Relaxed surfaces of YCoPd14Th4 (C2/m)

Miller indices refer to the conventional cell with roughly a = 10.2 Å, b = 5.9 Å, c = 12.5 Å, beta = 105.8°. A slab's termination, or an adsorbate's site, needn't be the most stable one. Unless it was free, the lattice is the bulk crystal's, which may come from another functional.

A (001) slab (1 Co, 14 Pd, 4 Th and 1 Y atoms, net moment 1.8 μB), relaxed in r2SCAN:
20
Lattice="5.8816 0 0 -2.9408 5.097 0 0 0 25.2485" pbc="T T F"
Th 0 3.12 7.822
Pd 1.476 0.559 7.859
Pd 4.406 0.559 7.859
Pd 2.941 3.106 7.855
Pd 0 1.403 10.234
Th 2.941 1.42 10.183
Pd -1.552 4.008 10.275
Pd 1.552 4.008 10.275
Pd 1.47 0.676 12.624
Pd 4.411 0.676 12.624
Y 0 3.225 12.624
Co 2.941 3.225 12.624
Pd 1.552 2.442 14.973
Pd 4.33 2.442 14.973
Pd 0 5.046 15.014
Th 2.941 5.03 15.065
Pd 1.465 0.794 17.39
Pd 4.417 0.794 17.39
Th 0 3.33 17.427
Pd 2.941 3.344 17.393

A (100) slab (3 Co, 42 Pd, 12 Th and 3 Y atoms, net moment 3.5 μB), relaxed in r2SCAN with the first 20 atoms held:
60
Lattice="5.8816 0 0 0 12.4339 0 0 0 29.4595" pbc="T T F"
Pd 1.47 10.451 12.733
Pd 4.411 10.451 12.733
Pd 1.557 7.749 13.661
Pd 4.324 7.749 13.661
Th 0 5.239 13.883
Pd 2.941 5.16 13.871
Pd 0 0.127 14.15
Pd 1.482 2.636 14.063
Pd 4.4 2.636 14.063
Th 2.941 12.409 14.245
Y 0 9.79 15.194
Co 2.941 9.79 15.194
Th 2.941 7.171 16.143
Pd 0 7.019 16.238
Pd 1.482 4.51 16.325
Pd 4.4 4.51 16.325
Th 0 1.907 16.505
Pd 2.941 1.986 16.516
Pd 1.557 11.831 16.727
Pd 4.324 11.831 16.727
Pd 1.422 11.793 8.119
Pd 4.46 11.793 8.119
Th 2.941 6.656 8.911
Pd 1.399 9.111 8.867
Pd 4.483 9.111 8.867
Pd 2.941 1.629 9.005
Pd 0 6.525 9.039
Th 0 1.518 9.109
Pd 1.474 4.088 9.165
Pd 4.408 4.088 9.165
Co 0 11.224 10.317
Y 2.941 11.222 10.364
Th 0 8.389 11.223
Pd 2.941 8.339 11.321
Pd 1.492 5.832 11.422
Pd 4.39 5.832 11.422
Th 2.941 3.205 11.48
Pd 0 3.321 11.572
Pd 1.344 0.768 11.795
Pd 4.537 0.768 11.795
Pd 1.478 9.125 17.665
Pd 4.404 9.125 17.665
Pd 1.377 6.428 18.606
Pd 4.504 6.428 18.606
Pd 0 3.861 18.785
Th 2.941 3.875 18.832
Pd 1.478 1.3 18.962
Pd 4.403 1.3 18.962
Pd 2.941 11.242 19.07
Th 0 11.134 19.181
Co 0 8.343 20.097
Y 2.941 8.453 20.162
Pd 2.941 5.587 21.034
Th 0 5.899 21.089
Pd 1.456 3.171 21.177
Pd 4.426 3.171 21.177
Pd 0 0.708 21.329
Th 2.941 0.566 21.456
Pd 1.392 10.515 21.534
Pd 4.489 10.515 21.534

A (110) slab (3 Co, 42 Pd, 12 Th and 3 Y atoms, net moment 2.9 μB), relaxed in r2SCAN with the first 26 atoms held:
60
Lattice="5.8846 0 0 2.7934 12.116 0 0 0 30.5818" pbc="T T F"
Pd 4.341 6.341 12.673
Pd 7.269 6.333 12.668
Pd 2.894 1.428 12.944
Th 5.791 1.352 12.859
Pd 4.26 11.1 13.346
Co 7.202 11.1 13.346
Pd 2.833 8.655 13.747
Th 5.82 8.731 13.832
Pd 1.386 3.742 14.018
Pd 4.343 3.75 14.024
Pd 5.799 6.005 15.179
Th 2.862 6.074 15.198
Pd 1.49 1.144 15.335
Pd 4.277 1.109 15.32
Y 2.788 10.761 15.87
Pd 5.73 10.761 15.87
Pd 4.389 8.297 16.421
Pd 7.176 8.262 16.406
Th 5.804 3.332 16.543
Pd 2.867 3.401 16.562
Pd 1.396 5.663 17.723
Pd 4.323 5.655 17.717
Th 2.846 0.675 17.908
Pd 5.833 0.75 17.993
Co 4.257 10.422 18.395
Pd 7.199 10.422 18.395
Th 2.802 2.047 7.884
Pd 5.913 2.063 8.098
Pd 7.112 11.842 8.378
Co 4.095 11.771 8.491
Th 2.841 9.436 8.739
Pd 5.709 9.508 8.873
Pd 1.415 4.399 9.013
Pd 4.317 4.377 8.994
Pd 2.845 6.729 10.03
Th 5.79 6.711 9.977
Pd 4.409 1.823 10.348
Pd 1.403 1.759 10.388
Pd 2.803 11.363 10.864
Y 5.763 11.427 10.908
Pd 4.221 8.873 11.319
Pd 7.326 8.893 11.324
Th 2.873 4.069 11.457
Pd 5.813 4.107 11.533
Pd 5.74 8.008 18.797
Th 2.819 7.947 18.968
Pd 1.424 3.021 19.056
Pd 4.314 3.01 19.052
Pd 2.861 5.227 20.195
Pd 1.371 0.369 20.342
Th 5.799 5.326 20.293
Pd 4.444 0.417 20.382
Pd 2.837 10.084 20.787
Y 5.766 10.032 20.922
Pd 4.25 7.509 21.403
Pd 7.32 7.506 21.41
Pd 5.833 2.602 21.497
Th 2.882 2.529 21.663
Pd 1.435 4.77 22.575
Pd 4.306 4.775 22.578

A (11-1) slab (3 Co, 42 Pd, 12 Th and 3 Y atoms, net moment 4 μB), relaxed in r2SCAN with the first 20 atoms held:
60
Lattice="5.8846 0 0 -0.1518 12.5032 0 0 0 29.3512" pbc="T T F"
Pd 1.467 2.129 12.703
Co 4.409 2.129 12.703
Pd 1.49 4.908 13.65
Pd 4.277 4.87 13.651
Th -0.08 7.398 13.872
Pd 2.867 7.469 13.862
Pd 1.396 10.007 14.009
Pd 4.323 9.998 14.007
Pd 0.04 0.055 14.057
Th 3.027 0.158 14.105
Y -0.006 2.838 15.149
Pd 2.936 2.838 15.149
Th 2.846 5.518 16.194
Pd -0.051 5.621 16.241
Pd 1.398 8.182 16.291
Pd 4.325 8.173 16.289
Pd 2.854 10.711 16.437
Th -0.083 10.782 16.427
Pd 1.596 0.806 16.648
Pd 4.383 0.768 16.648
Pd 4.502 0.747 8.022
Co 1.416 1.007 8.042
Pd 1.374 3.532 8.815
Pd 4.41 3.538 8.787
Th 2.863 5.945 8.909
Pd 2.693 11.116 8.985
Pd 5.807 6.088 9.063
Pd 4.288 8.552 9.142
Th 5.701 11.134 9.121
Pd 1.352 8.559 9.153
Pd 0.054 1.385 10.3
Y 2.994 1.404 10.334
Th 5.794 4.133 11.23
Pd 2.894 4.233 11.351
Pd 1.403 6.757 11.408
Pd 4.312 6.768 11.412
Th 2.834 9.382 11.441
Pd -0.11 9.294 11.547
Pd 1.273 11.826 11.738
Pd 4.417 11.867 11.765
Pd 4.384 3.516 17.632
Co 1.459 3.513 17.67
Pd 1.348 6.197 18.585
Pd 4.437 6.247 18.607
Pd -0.076 8.814 18.727
Th 2.862 8.808 18.774
Pd 1.381 11.376 18.886
Pd 4.285 11.383 18.887
Pd 2.932 1.425 18.968
Th 0.01 1.429 19.111
Pd 0.004 4.225 20.115
Y 2.948 4.164 20.174
Th -0.068 6.952 21.05
Pd 2.871 7.095 20.987
Pd 1.372 9.51 21.13
Pd 4.333 9.512 21.128
Pd -0.111 11.95 21.259
Th 2.825 12.126 21.398
Pd 1.435 2.003 21.492
Pd 4.494 2.003 21.5
